Relaxed structures from a DFT study of these cases:
- an O vacancy with added 2 F near the interface of amorphous SiO2 on amorphous InGaZnO4 (model 2)
- an O vacancy near the interface of amorphous SiO2 on amorphous InGaZnO4 (model 2)

They can include metastable forms and reference structures, such as a clean host or a free molecule. Learned potentials proposed many of the starting structures, and made any amorphous part.

A periodic cell (F2Ga20In20O149Si35Zn20), relaxed in r2SCAN:
246
Lattice="11 0 0 0 11 0 0 0 26.7144" pbc="T T T"
In 8.39 5.762 0.062
In 10.995 9.04 0.062
Zn 9.032 1.16 0.222
O 6.986 1.446 0.15
O 3.537 9.049 0.187
O 7.247 3.948 0.541
Zn 10.733 3.515 0.605
O 6.722 6.894 0.752
O 6.818 9.479 0.903
Zn 5.899 0.162 0.976
O 9.75 10.552 0.988
Ga 2.544 10.529 1.101
Zn 2.664 7.563 1.258
O 9.75 7.823 1.308
Zn 2.364 2.556 1.706
O 3.962 6.238 1.697
O 4.233 0.058 1.797
O 9.545 2.409 1.782
O 1.444 9.187 1.823
O 1.022 4.076 2.009
O 9.077 5.329 2.081
O 1.629 0.858 2.153
Zn 10.714 6.548 2.343
In 8.502 9.226 2.272
Zn 10.57 0.727 2.439
In 7.896 3.433 2.584
In 5.724 6.655 2.597
O 1.493 6.832 2.945
O 3.537 3.322 2.958
In 2.844 5.239 3.197
O 6.601 1.995 3.36
O 7.468 7.639 3.461
Ga 4.558 10.268 3.464
O 8.94 10.817 3.537
O 6.754 5.063 3.647
Ga 1.631 8.589 3.646
O 3.537 8.759 3.729
In 0.064 3.601 3.785
Ga 8.492 5.983 3.823
O 6.356 10.179 3.769
Zn 4.814 2.389 4.02
Zn 1.92 0.824 4.259
O 0.165 1.632 4.252
Ga 7.361 0.657 4.415
O 9.148 4.06 4.393
O 4.441 6.258 4.423
O 10.069 6.728 4.415
O 3.855 0.622 4.502
O 0.91 10.01 4.628
O 1.543 4.625 5.077
Zn 6.864 8.667 5.122
Zn 10.09 0.096 5.152
Ga 5.727 5.137 5.335
Ga 3.72 7.71 5.473
O 1.793 7.771 5.547
O 8.619 1.331 5.642
O 4.559 3.64 5.59
O 5.031 9 6.012
Ga 2.765 3.606 6.144
In 0.25 6.319 6.1
O 6.646 6.727 6.138
O 8.295 9.56 6.092
O 6.156 0.958 6.243
O 2.373 1.783 6.303
In 9.021 3.236 6.394
O 7.03 4.21 6.408
In 4.285 0.069 6.535
Ga 1.077 9.469 6.469
O 10.975 10.963 6.949
O 3.977 6.65 7.038
O 9.541 5.301 7.107
Zn 7.837 0.379 7.27
Zn 6.14 2.673 7.271
Ga 7.733 5.783 7.323
O 2.678 9.866 7.268
Ga 0.893 1.476 7.423
O 10.874 3 7.399
O 10.849 8.296 7.423
Zn 5.56 7.724 7.528
Ga 9.036 8.813 7.555
O 2.808 4.097 7.905
O 8.045 2.261 8.12
O 1.039 6.06 8.154
Ga 2.956 5.938 8.37
O 8.184 7.406 8.383
O 4.439 0.516 8.635
Zn 10.944 4.5 8.627
O 8.367 10.124 8.765
Zn 3.348 2.501 8.905
O 5.385 2.988 9.011
O 1.663 1.44 9.102
O 7.194 5.224 9.052
Ga 0.648 7.767 9.206
O 5.404 8.635 9.154
In 3.511 9.626 9.179
O 2.558 7.662 9.501
Ga 8.6 2.684 9.794
O 4.153 5.689 9.822
Ga 8.692 6.162 9.846
Ga 5.653 4.59 9.88
O 0.571 9.565 9.942
Zn 9.914 10.553 9.892
O 9.493 4.364 10.141
O 9.949 1.48 10.185
O 10.31 7.066 10.245
In 7.101 8.948 10.261
In 5.212 1.203 10.507
Ga 0.687 1.978 10.542
O 3.689 2.572 10.889
O 1.056 3.772 10.895
O 7.369 2.09 11.091
O 3.5 10.537 11.072
Ga 3.665 6.942 11.176
O 7.863 7.128 11.217
O 8.837 9.724 11.448
O 6.13 10.513 11.47
Ga 2.747 3.833 11.744
O 6.017 4.692 11.661
In 1.518 10.073 11.732
Zn 10.59 4.647 11.918
O 0.866 1.046 12.108
O 5.21 7.695 12.07
O 2.602 8.184 12.168
In 7.834 0.399 12.31
O 3.003 5.584 12.312
In 9.633 7.931 12.302
Zn 6.897 3.346 12.675
In 4.289 9.488 12.744
In 6.7 6.33 12.813
O 10.712 6.27 12.877
Zn 1.42 7.005 13.235
O 0.305 9.029 13.306
O 6.114 1.718 13.386
O 2.603 3.307 13.498
O 8.142 4.692 13.471
O 10.387 3.413 13.61
O 2.459 10.437 13.749
In 0.974 2.014 13.926
O 7.995 7.694 13.898
O 8.922 0.528 13.967
F 5.495 5.283 14.244
In 3.448 4.979 14.402
O 5.412 10.44 14.443
Si 9.232 4.1 14.548
Si 1.209 9.733 14.525
Si 5.56 1.094 14.749
O 2.196 6.487 14.973
O 0.236 10.978 15.059
O 4.1 1.525 15.237
O 4.124 8.41 15.193
Si 9.599 10.886 15.258
O 8.375 3.015 15.409
Si 8.119 8.178 15.445
O 9.242 9.335 15.504
O 9.881 5.073 15.696
O 1.652 8.74 15.671
Si 5.27 9.383 15.733
O 1.577 2.361 15.811
O 6.603 1.167 15.961
Si 2.893 7.579 16.026
O 6.692 8.741 15.974
Si 3.1 2.327 16.226
O 3.792 3.841 16.261
O 4.171 6.28 16.431
Si 7.973 1.876 16.469
O 8.486 7.058 16.519
O 9.151 0.765 16.552
Si 9.404 5.847 17.048
F 4.807 10.161 17.01
Si 4.473 4.971 17.294
O 6.02 4.566 17.527
O 2.767 7.874 17.622
O 3.156 1.796 17.735
O 7.644 2.491 17.916
O 8.534 4.923 18.034
O 10.576 6.415 18.011
Si 7.279 3.995 18.392
O 0.72 0.811 18.48
O 3.76 4.874 18.729
Si 1.999 1.783 18.855
O 1.41 3.244 19.218
Si 2.634 8.074 19.194
O 9.834 9.833 19.288
Si 10.825 0.092 19.629
Si 10.87 6.671 19.599
O 3.028 9.582 19.603
O 1.154 7.638 19.672
O 7.045 3.963 19.981
O 3.643 7.136 20.026
O 2.814 1.19 20.124
Si 3.771 5.551 20.208
O 0.093 5.232 20.336
O 9.875 1.175 20.398
O 9.704 7.487 20.402
Si 1.204 4.074 20.6
Si 9.264 9.028 20.623
O 0.92 10.556 20.714
Si 2.519 10.694 20.656
O 2.57 4.84 21.016
O 5.134 5.383 21.004
O 7.671 9.072 20.988
Si 6.411 4.497 21.37
Si 9.357 0.624 21.843
O 0.881 2.973 21.752
O 9.781 10.009 21.871
O 7.737 0.56 21.958
O 3.138 10.569 22.113
O 5.886 3.243 22.244
O 7.423 5.425 22.189
O 5.614 9.901 22.337
Si 7.209 10.025 22.253
O 10.019 1.561 22.976
Si 4.4 10.649 23.087
Si 0.448 2.321 23.166
O 8.812 7.404 23.347
O 9.662 5 23.39
O 4.909 1.129 23.453
Si 8.283 5.864 23.484
Si 5.332 2.665 23.625
O 7.806 9.712 23.739
O 1.379 1.255 23.995
O 3.975 3.409 24.181
O 0.514 3.514 24.244
O 0.952 6.045 24.291
Si 8.862 8.652 24.381
Si 10.802 4.922 24.505
O 3.923 9.956 24.454
O 6.486 2.86 24.759
O 3.221 7.38 24.82
O 10.296 9.171 24.839
O 7.566 5.612 24.882
Si 2.066 6.4 25.407
Si 4.016 8.671 25.411
O 5.591 8.307 25.474
Si 1.215 1.286 25.628
Si 3.473 3.546 25.71
O 8.172 8.141 25.793
O 2.764 4.983 25.923
O 10.243 4.926 26.05
O 10.795 1.841 26.183
O 2.388 2.381 26.235
O 1.551 10.828 26.245
Si 6.374 2.91 26.376
O 1.307 7.166 26.612
Si 6.754 8.239 26.559
O 4.766 3.184 26.667

A periodic cell (F2Ga20In20O149Si35Zn20), relaxed in r2SCAN:
246
Lattice="11 0 0 0 11 0 0 0 26.7144" pbc="T T T"
In 8.393 5.774 0.088
In 10.985 9.035 0.071
Zn 9.019 1.158 0.237
O 6.977 1.444 0.151
O 3.515 9.049 0.163
O 7.242 3.945 0.536
Zn 10.723 3.511 0.618
O 6.705 6.901 0.744
O 6.801 9.482 0.908
Zn 5.897 0.171 1
O 9.738 10.547 0.999
Ga 2.538 10.518 1.116
Zn 2.653 7.56 1.25
O 9.726 7.812 1.301
Zn 2.348 2.545 1.733
O 3.955 6.241 1.693
O 4.225 0.043 1.803
O 9.533 2.405 1.788
O 1.43 9.175 1.822
O 1.016 4.069 2.016
O 9.075 5.325 2.093
O 1.62 0.845 2.166
In 8.485 9.232 2.277
Zn 10.699 6.561 2.36
Zn 10.558 0.726 2.456
In 7.891 3.435 2.591
In 5.718 6.659 2.595
O 1.484 6.831 2.943
O 3.532 3.324 2.964
In 2.836 5.241 3.192
O 6.601 1.996 3.364
O 7.466 7.64 3.46
Ga 4.56 10.256 3.473
O 6.75 5.067 3.643
Ga 1.618 8.587 3.647
O 8.935 10.819 3.552
O 3.524 8.751 3.709
In 0.056 3.611 3.798
Ga 8.489 5.983 3.838
O 6.364 10.187 3.756
Zn 4.814 2.391 4.016
Zn 1.914 0.827 4.277
O 0.158 1.639 4.252
Ga 7.356 0.669 4.444
O 9.142 4.071 4.405
O 4.438 6.255 4.418
O 10.066 6.737 4.426
O 3.858 0.624 4.496
O 0.91 10.012 4.628
O 1.541 4.638 5.073
Zn 6.887 8.684 5.12
Zn 10.083 0.1 5.161
Ga 5.73 5.143 5.333
Ga 3.711 7.713 5.453
O 1.784 7.773 5.549
O 4.565 3.639 5.593
O 8.632 1.355 5.657
O 5.023 9.012 5.957
Ga 2.761 3.608 6.124
In 0.239 6.33 6.129
O 6.655 6.744 6.127
O 8.306 9.571 6.114
O 6.18 0.953 6.227
O 2.35 1.792 6.277
In 9.035 3.26 6.424
O 7.041 4.234 6.403
In 4.303 0.069 6.514
Ga 1.081 9.478 6.473
O 10.978 10.972 6.942
O 3.978 6.665 7.026
O 9.551 5.322 7.118
Zn 6.15 2.684 7.237
Zn 7.87 0.397 7.302
Ga 7.746 5.814 7.321
O 2.688 9.877 7.259
Ga 0.883 1.488 7.419
O 10.883 3.026 7.435
Zn 5.562 7.752 7.483
O 10.868 8.319 7.459
Ga 9.051 8.848 7.594
O 2.782 4.101 7.884
O 8.043 2.28 8.134
O 1.061 6.093 8.187
Ga 2.96 5.938 8.345
O 8.21 7.42 8.399
O 4.411 0.609 8.585
Zn 0.039 4.485 8.717
O 8.383 10.138 8.801
Zn 3.335 2.501 8.866
O 5.383 3.045 8.961
O 7.202 5.253 9.041
O 5.426 8.752 9.037
O 1.654 1.438 9.096
Ga 0.66 7.805 9.244
In 3.532 9.705 9.168
O 2.581 7.735 9.542
Ga 8.584 2.701 9.82
O 4.133 5.701 9.8
Ga 8.722 6.159 9.84
Ga 5.657 4.629 9.852
O 0.532 9.57 10.045
Zn 9.86 10.554 10.024
O 9.935 1.498 10.21
O 9.487 4.375 10.169
O 10.349 7.043 10.275
In 7.053 8.899 10.29
In 5.267 1.322 10.427
Ga 0.675 1.992 10.526
O 1.03 3.826 10.806
O 3.695 2.647 10.85
O 3.511 10.612 11.049
O 7.319 2.141 11.082
Ga 3.704 7.054 11.098
O 7.919 7.096 11.236
O 6.115 10.583 11.318
O 8.755 9.712 11.531
Ga 2.731 3.926 11.644
O 6.011 4.728 11.633
O 5.339 7.8 11.77
In 1.595 10.12 11.761
Zn 10.58 4.683 11.941
O 0.905 1.091 12.098
O 3.005 5.689 12.261
In 9.638 7.924 12.317
O 2.754 8.28 12.253
In 7.694 0.425 12.36
Zn 6.81 3.393 12.745
In 4.478 9.612 12.671
In 6.671 6.348 12.782
O 10.81 6.306 12.914
Zn 1.496 7.107 13.175
O 0.312 9.04 13.322
O 6.166 1.745 13.436
O 2.487 3.425 13.402
O 8.113 4.736 13.506
O 10.336 3.448 13.619
O 2.425 10.474 13.824
O 8.941 0.706 13.876
In 0.929 2.074 13.904
O 8.005 7.607 13.94
F 5.443 4.974 14.161
In 3.38 5.033 14.298
O 5.49 10.415 14.254
F 5.154 7.419 14.351
Si 1.116 9.863 14.509
Si 9.173 4.095 14.578
Si 5.571 0.956 14.734
O 0.155 0.106 14.986
O 2.409 6.71 15.081
O 4.15 1.597 15.209
Si 9.518 10.989 15.163
O 8.277 3.038 15.433
O 9.075 9.462 15.363
Si 8.151 8.153 15.459
O 1.625 2.481 15.749
O 9.873 5.002 15.763
O 1.345 8.956 15.826
Si 5.26 7.73 15.943
O 6.572 1.126 16.014
O 6.674 8.417 16.132
Si 3.149 2.421 16.153
O 3.795 4.017 16.191
Si 2.489 7.895 16.209
O 3.961 8.626 16.177
O 9.155 0.791 16.509
Si 7.939 1.854 16.477
O 8.837 7.194 16.539
O 5.058 6.29 16.662
Si 9.439 5.819 17.101
Si 4.658 4.86 17.332
O 3.177 1.919 17.675
O 2.337 7.456 17.741
O 5.957 4.056 17.754
O 7.872 2.405 17.992
O 8.339 5.025 17.976
O 10.598 6.206 18.17
O 0.743 0.775 18.422
Si 7.382 3.847 18.502
O 3.705 4.986 18.603
Si 2.019 1.764 18.786
O 1.403 3.192 19.232
Si 2.483 7.93 19.287
O 9.881 9.758 19.271
O 2.899 9.476 19.475
Si 10.836 0.061 19.578
Si 10.818 6.539 19.753
O 1.076 7.532 19.95
O 2.887 1.097 19.985
O 7.284 3.853 20.107
Si 3.802 5.509 20.141
O 3.624 7.103 20.059
O 9.872 1.134 20.339
O 9.614 7.406 20.432
O 0.086 5.116 20.507
Si 1.252 3.987 20.637
Si 9.263 8.984 20.609
Si 2.526 10.634 20.56
O 0.929 10.579 20.689
O 5.243 5.292 20.762
O 2.647 4.754 20.968
O 7.67 9.07 20.963
Si 6.464 4.452 21.373
Si 9.376 0.594 21.798
O 1.007 2.86 21.773
O 9.794 9.977 21.84
O 7.755 0.551 21.924
O 3.181 10.488 21.997
O 5.83 3.256 22.25
O 7.357 5.448 22.244
Si 7.226 10.021 22.237
O 5.635 9.885 22.333
O 10.048 1.523 22.93
Si 4.388 10.617 23.04
Si 0.474 2.265 23.174
O 4.858 1.113 23.403
O 9.627 4.989 23.401
O 8.801 7.401 23.362
Si 8.261 5.87 23.516
Si 5.29 2.643 23.624
O 7.83 9.726 23.721
O 1.386 1.215 24.03
O 3.938 3.38 24.194
O 0.485 3.485 24.217
O 0.94 6.012 24.289
Si 8.862 8.658 24.386
O 3.877 9.919 24.393
Si 10.781 4.894 24.501
O 6.451 2.831 24.752
O 3.213 7.352 24.819
O 10.3 9.164 24.842
O 7.554 5.623 24.918
Si 2.049 6.381 25.408
Si 3.994 8.662 25.391
O 5.577 8.328 25.463
Si 1.203 1.268 25.658
Si 3.455 3.53 25.729
O 8.156 8.168 25.793
O 2.744 4.965 25.934
O 10.231 4.903 26.048
O 10.781 1.835 26.19
O 2.375 2.365 26.258
O 1.53 10.81 26.27
Si 6.364 2.907 26.376
O 1.292 7.156 26.607
Si 6.736 8.249 26.555
O 4.758 3.18 26.674

A periodic cell (F2Ga20In20O149Si35Zn20), relaxed in r2SCAN:
246
Lattice="11 0 0 0 11 0 0 0 26.7144" pbc="T T T"
In 8.393 5.772 0.088
In 10.985 9.035 0.072
Zn 9.019 1.157 0.237
O 6.977 1.443 0.152
O 3.516 9.049 0.163
O 7.241 3.944 0.536
Zn 10.723 3.51 0.618
O 6.705 6.9 0.744
O 6.801 9.48 0.908
Zn 5.897 0.169 1
O 9.738 10.547 0.999
Ga 2.538 10.517 1.115
Zn 2.654 7.56 1.251
O 9.726 7.812 1.302
Zn 2.348 2.545 1.733
O 3.955 6.24 1.693
O 4.225 0.043 1.804
O 9.534 2.405 1.789
O 1.431 9.175 1.822
O 1.016 4.069 2.016
O 9.074 5.324 2.092
O 1.62 0.845 2.166
In 8.485 9.232 2.278
Zn 10.7 6.56 2.359
Zn 10.559 0.725 2.456
In 7.891 3.434 2.591
In 5.719 6.658 2.595
O 1.484 6.831 2.944
O 3.532 3.324 2.964
In 2.836 5.241 3.191
O 6.601 1.995 3.365
O 7.466 7.639 3.46
Ga 4.56 10.255 3.473
O 6.75 5.066 3.643
Ga 1.618 8.587 3.647
O 8.935 10.818 3.553
O 3.524 8.751 3.71
In 0.056 3.61 3.797
Ga 8.49 5.982 3.838
O 6.364 10.187 3.756
Zn 4.814 2.391 4.016
Zn 1.914 0.827 4.276
O 0.158 1.639 4.252
Ga 7.356 0.668 4.445
O 9.142 4.07 4.406
O 4.438 6.255 4.419
O 10.066 6.737 4.426
O 3.858 0.624 4.497
O 0.91 10.012 4.629
O 1.54 4.637 5.074
Zn 6.887 8.683 5.12
Zn 10.083 0.1 5.161
Ga 5.73 5.142 5.333
Ga 3.711 7.713 5.453
O 1.784 7.772 5.549
O 4.565 3.639 5.593
O 8.632 1.354 5.658
O 5.023 9.012 5.957
Ga 2.761 3.607 6.124
In 0.24 6.33 6.128
O 6.655 6.744 6.128
O 8.306 9.57 6.114
O 6.18 0.952 6.228
O 2.35 1.792 6.278
In 9.035 3.26 6.424
O 7.041 4.233 6.404
In 4.303 0.069 6.515
Ga 1.081 9.478 6.473
O 10.978 10.972 6.943
O 3.978 6.665 7.026
O 9.551 5.322 7.118
Zn 6.15 2.683 7.238
Zn 7.87 0.396 7.302
Ga 7.746 5.813 7.321
O 2.687 9.877 7.26
Ga 0.883 1.487 7.419
O 10.883 3.025 7.435
Zn 5.562 7.752 7.483
O 10.868 8.319 7.459
Ga 9.052 8.847 7.594
O 2.783 4.101 7.884
O 8.044 2.28 8.134
O 1.061 6.092 8.187
Ga 2.96 5.937 8.345
O 8.21 7.42 8.4
O 4.411 0.609 8.586
Zn 0.038 4.486 8.716
O 8.384 10.137 8.801
Zn 3.336 2.5 8.866
O 5.384 3.044 8.961
O 7.202 5.253 9.042
O 5.426 8.752 9.037
O 1.653 1.439 9.096
Ga 0.66 7.804 9.243
In 3.532 9.704 9.168
O 2.581 7.734 9.542
Ga 8.583 2.701 9.821
O 4.132 5.7 9.8
Ga 8.723 6.158 9.841
Ga 5.657 4.628 9.852
O 0.534 9.57 10.044
Zn 9.862 10.554 10.022
O 9.934 1.498 10.212
O 9.486 4.375 10.17
O 10.349 7.043 10.274
In 7.054 8.899 10.289
In 5.265 1.321 10.429
Ga 0.675 1.993 10.527
O 1.029 3.827 10.806
O 3.694 2.649 10.85
O 3.512 10.613 11.049
O 7.318 2.141 11.082
Ga 3.704 7.053 11.098
O 7.919 7.096 11.236
O 6.116 10.583 11.318
O 8.757 9.712 11.53
Ga 2.729 3.926 11.644
O 6.012 4.728 11.633
O 5.339 7.799 11.77
In 1.595 10.12 11.761
Zn 10.579 4.682 11.942
O 0.905 1.091 12.098
O 3.004 5.69 12.262
In 9.638 7.924 12.317
O 2.754 8.281 12.252
In 7.696 0.426 12.358
Zn 6.808 3.393 12.747
In 4.479 9.611 12.67
In 6.672 6.348 12.782
O 10.81 6.306 12.914
Zn 1.496 7.107 13.175
O 0.312 9.04 13.322
O 6.165 1.744 13.435
O 2.486 3.426 13.402
O 8.112 4.735 13.509
O 10.335 3.446 13.618
O 2.423 10.474 13.824
O 8.938 0.701 13.879
In 0.929 2.073 13.905
O 8.005 7.608 13.94
F 5.441 4.973 14.16
In 3.379 5.033 14.299
O 5.487 10.415 14.255
F 5.153 7.419 14.35
Si 1.115 9.863 14.509
Si 9.173 4.094 14.58
Si 5.57 0.955 14.734
O 0.154 0.106 14.986
O 2.408 6.71 15.081
O 4.15 1.599 15.208
Si 9.517 10.985 15.165
O 8.278 3.035 15.435
O 9.079 9.457 15.368
Si 8.151 8.151 15.46
O 1.625 2.482 15.749
O 9.874 5 15.763
O 1.343 8.956 15.826
Si 5.259 7.732 15.942
O 6.571 1.125 16.013
O 6.673 8.419 16.13
Si 3.149 2.422 16.153
O 3.795 4.018 16.192
Si 2.488 7.895 16.209
O 3.96 8.627 16.175
O 9.154 0.787 16.511
Si 7.938 1.851 16.478
O 8.829 7.187 16.541
O 5.058 6.292 16.66
Si 9.44 5.816 17.102
Si 4.66 4.861 17.332
O 3.177 1.919 17.675
O 2.338 7.456 17.741
O 5.96 4.059 17.751
O 7.868 2.401 17.994
O 8.347 5.017 17.981
O 10.6 6.21 18.168
O 0.743 0.775 18.422
Si 7.383 3.844 18.503
O 3.708 4.986 18.604
Si 2.019 1.764 18.786
O 1.404 3.192 19.231
Si 2.484 7.93 19.286
O 9.881 9.758 19.27
O 2.898 9.476 19.474
Si 10.836 0.062 19.578
Si 10.818 6.54 19.752
O 1.077 7.533 19.95
O 2.887 1.097 19.985
O 7.28 3.85 20.108
Si 3.803 5.51 20.141
O 3.624 7.104 20.059
O 9.872 1.135 20.339
O 9.614 7.406 20.431
O 0.086 5.117 20.505
Si 1.252 3.988 20.636
Si 9.263 8.984 20.609
Si 2.526 10.634 20.559
O 0.929 10.58 20.689
O 5.243 5.294 20.765
O 2.646 4.755 20.968
O 7.67 9.07 20.962
Si 6.463 4.452 21.374
Si 9.376 0.594 21.798
O 1.007 2.861 21.773
O 9.794 9.977 21.84
O 7.755 0.551 21.924
O 3.181 10.487 21.996
O 7.359 5.446 22.243
Si 7.226 10.021 22.237
O 5.829 3.255 22.251
O 5.636 9.884 22.333
O 10.048 1.523 22.929
Si 4.388 10.616 23.04
Si 0.475 2.265 23.174
O 4.857 1.112 23.403
O 9.628 4.988 23.401
O 8.802 7.399 23.362
Si 8.261 5.868 23.516
Si 5.289 2.642 23.625
O 7.83 9.724 23.721
O 1.386 1.214 24.029
O 3.937 3.379 24.194
O 0.487 3.485 24.218
O 0.94 6.012 24.29
Si 8.863 8.657 24.386
O 3.877 9.918 24.393
Si 10.782 4.894 24.502
O 6.45 2.829 24.753
O 3.213 7.351 24.82
O 10.3 9.163 24.842
O 7.554 5.621 24.917
Si 2.049 6.381 25.409
Si 3.994 8.661 25.391
O 5.578 8.328 25.463
Si 1.202 1.267 25.658
Si 3.454 3.53 25.73
O 8.156 8.165 25.793
O 2.744 4.965 25.935
O 10.231 4.903 26.048
O 10.78 1.834 26.189
O 2.374 2.364 26.258
O 1.53 10.809 26.27
Si 6.364 2.906 26.377
O 1.292 7.155 26.608
Si 6.736 8.248 26.555
O 4.757 3.179 26.675

A periodic cell (F2Ga20In20O149Si35Zn20), relaxed in r2SCAN:
246
Lattice="11 0 0 0 11 0 0 0 26.7144" pbc="T T T"
In 8.381 5.743 0.051
In 0 9.053 0.08
Zn 9.028 1.169 0.222
O 6.981 1.433 0.154
O 3.547 9.064 0.19
O 7.247 3.93 0.52
Zn 10.735 3.519 0.605
O 6.716 6.881 0.747
O 6.824 9.469 0.907
Zn 5.899 0.144 0.978
O 9.748 10.567 0.996
Ga 2.546 10.545 1.105
Zn 2.661 7.584 1.262
O 9.762 7.851 1.334
Zn 2.358 2.572 1.719
O 3.954 6.256 1.694
O 4.23 0.08 1.798
O 9.543 2.42 1.78
O 1.456 9.202 1.832
O 1.016 4.097 2.012
O 9.07 5.34 2.069
O 1.62 0.874 2.155
Zn 10.716 6.557 2.343
In 8.506 9.245 2.285
Zn 10.56 0.745 2.447
In 7.89 3.442 2.575
In 5.716 6.678 2.59
O 3.532 3.343 2.966
O 1.49 6.854 2.963
In 2.838 5.26 3.197
O 6.593 2.013 3.353
O 7.46 7.657 3.456
Ga 4.548 10.297 3.468
O 8.935 10.842 3.548
O 6.743 5.08 3.628
Ga 1.631 8.612 3.658
O 3.537 8.785 3.746
In 0.056 3.627 3.788
Ga 8.481 5.997 3.807
O 6.345 10.197 3.767
Zn 4.811 2.41 4.027
Zn 1.911 0.844 4.252
O 0.165 1.66 4.261
Ga 7.347 0.679 4.42
O 9.135 4.075 4.384
O 4.433 6.286 4.418
O 10.057 6.744 4.402
O 3.836 0.649 4.499
O 0.897 10.036 4.629
O 1.536 4.653 5.073
Zn 6.844 8.688 5.116
Zn 10.087 0.137 5.168
Ga 5.719 5.164 5.316
Ga 3.725 7.738 5.482
O 4.552 3.672 5.598
O 1.797 7.81 5.563
O 8.608 1.348 5.653
In 0.243 6.353 6.077
O 6.642 6.754 6.111
O 5.029 9.024 6.05
O 8.251 9.606 6.093
O 6.136 1.014 6.182
Ga 2.761 3.655 6.156
O 2.399 1.833 6.336
In 9.003 3.246 6.392
O 7.023 4.234 6.378
In 4.275 0.117 6.539
Ga 1.077 9.515 6.474
O 10.987 0.014 6.962
O 3.984 6.668 7.036
O 9.522 5.314 7.078
Zn 6.088 2.718 7.224
Zn 7.772 0.415 7.276
Ga 7.727 5.808 7.288
O 2.661 9.954 7.28
Ga 0.921 1.512 7.447
O 10.854 3.008 7.409
O 10.813 8.349 7.39
Zn 5.574 7.726 7.54
Ga 9.004 8.853 7.543
O 2.754 4.221 7.894
O 7.993 2.294 8.125
O 0.968 6.096 8.12
Ga 2.901 6.058 8.377
O 8.164 7.431 8.363
O 4.705 0.297 8.614
Zn 10.878 4.548 8.576
O 8.329 10.153 8.765
O 5.268 3.02 8.942
O 7.174 5.236 9
O 1.706 1.542 9.133
Zn 3.242 2.785 9.053
In 3.572 9.564 9.147
Ga 0.592 7.819 9.158
O 5.381 8.427 9.277
O 2.476 7.726 9.367
Ga 8.56 2.697 9.801
Ga 5.628 4.613 9.823
Ga 8.662 6.165 9.831
O 4.1 5.711 9.852
O 0.503 9.6 9.938
Zn 9.865 10.598 9.906
O 9.478 4.374 10.136
O 9.94 1.524 10.205
O 10.278 7.09 10.211
In 7.111 8.943 10.247
In 5.164 1.198 10.441
Ga 0.679 2.013 10.577
O 3.747 2.66 10.977
O 1.092 3.779 11.008
O 3.492 10.575 11.012
O 7.287 2.064 11.051
O 7.861 7.123 11.213
Ga 3.813 6.889 11.284
O 8.806 9.733 11.447
O 6.071 10.473 11.47
O 6.112 4.716 11.559
In 1.539 10.082 11.665
Ga 2.759 3.848 11.906
Zn 10.556 4.629 11.934
O 0.899 1.055 12.119
O 2.672 8.184 12.066
O 5.261 7.655 12.247
In 7.756 0.399 12.287
In 9.654 7.921 12.258
O 3.076 5.605 12.444
Zn 6.748 3.343 12.708
In 4.34 9.533 12.678
In 6.771 6.266 12.839
O 10.761 6.271 12.836
Zn 1.498 6.951 13.14
O 0.335 8.999 13.239
O 6.088 1.677 13.411
O 8.15 4.622 13.47
O 10.373 3.373 13.616
O 2.595 3.39 13.661
O 2.464 10.401 13.706
In 0.983 2.045 13.943
O 8.083 7.593 13.895
O 8.734 0.443 13.999
F 5.569 4.887 14.057
Si 1.15 9.796 14.435
O 5.445 10.386 14.461
Si 9.217 4.038 14.567
In 3.543 5.06 14.585
Si 5.56 1.044 14.783
O 0.146 0.019 14.901
O 2.178 6.596 15.009
O 4.068 1.391 15.235
Si 9.536 10.826 15.217
O 4.043 8.436 15.26
O 8.391 2.951 15.449
Si 8.152 8.094 15.435
O 9.272 9.26 15.484
O 9.872 5.022 15.703
O 1.504 8.933 15.736
Si 5.286 9.322 15.741
O 1.555 2.199 15.86
O 6.686 8.616 15.895
O 6.571 1.18 16.02
Si 2.676 7.812 15.964
Si 3.088 2.195 16.245
O 3.783 3.682 16.311
O 4.541 6.013 16.267
O 9.14 0.658 16.545
Si 7.995 1.801 16.502
O 8.497 7.006 16.548
Si 9.397 5.778 17.066
F 4.917 10.092 17.052
Si 4.592 4.786 17.271
O 2.824 7.724 17.555
O 3.166 1.64 17.749
O 6.041 4.212 17.673
O 7.822 2.346 18.001
O 8.528 4.854 18.047
O 10.575 6.345 18.022
O 0.719 0.739 18.479
Si 7.381 3.822 18.485
O 3.753 4.891 18.64
Si 2.006 1.697 18.86
Si 2.667 8.007 19.137
O 1.452 3.175 19.212
O 9.81 9.776 19.3
O 3.046 9.53 19.503
Si 10.833 0.012 19.626
Si 10.904 6.62 19.598
O 1.18 7.601 19.598
O 3.666 7.098 20.003
O 7.225 3.817 20.084
Si 3.832 5.507 20.13
O 2.795 1.11 20.151
O 0.179 5.195 20.341
O 9.929 1.119 20.411
O 9.758 7.436 20.432
Si 1.282 4.024 20.587
Si 2.53 10.588 20.618
Si 9.286 8.972 20.653
O 0.934 10.415 20.672
O 5.251 5.335 20.82
O 2.671 4.768 20.978
O 7.697 9.013 21.029
Si 6.468 4.456 21.363
O 0.941 2.948 21.757
Si 9.395 0.585 21.853
O 9.809 9.967 21.892
O 7.773 0.525 21.958
O 3.155 10.415 22.069
O 7.421 5.43 22.198
O 5.846 3.268 22.259
Si 7.237 9.997 22.272
O 5.644 9.884 22.354
O 10.055 1.54 22.974
Si 4.394 10.613 23.061
Si 0.48 2.309 23.165
O 4.835 1.129 23.368
O 9.669 4.987 23.388
O 8.831 7.39 23.364
Si 8.292 5.854 23.487
Si 5.286 2.647 23.615
O 7.826 9.702 23.764
O 1.405 1.249 24.008
O 3.945 3.396 24.194
O 0.528 3.509 24.236
O 0.957 6.044 24.297
Si 8.88 8.638 24.399
Si 10.811 4.915 24.501
O 3.933 9.96 24.454
O 6.445 2.802 24.751
O 3.223 7.384 24.833
O 7.562 5.59 24.876
O 10.31 9.162 24.856
Si 2.066 6.405 25.418
Si 4.023 8.676 25.415
O 5.599 8.31 25.476
Si 1.214 1.288 25.637
Si 3.462 3.548 25.726
O 8.183 8.117 25.805
O 2.761 4.987 25.938
O 10.245 4.921 26.044
O 10.789 1.845 26.177
O 2.377 2.386 26.256
O 1.547 10.83 26.255
Si 6.361 2.889 26.37
O 1.305 7.172 26.622
Si 6.761 8.23 26.562
O 4.76 3.184 26.675
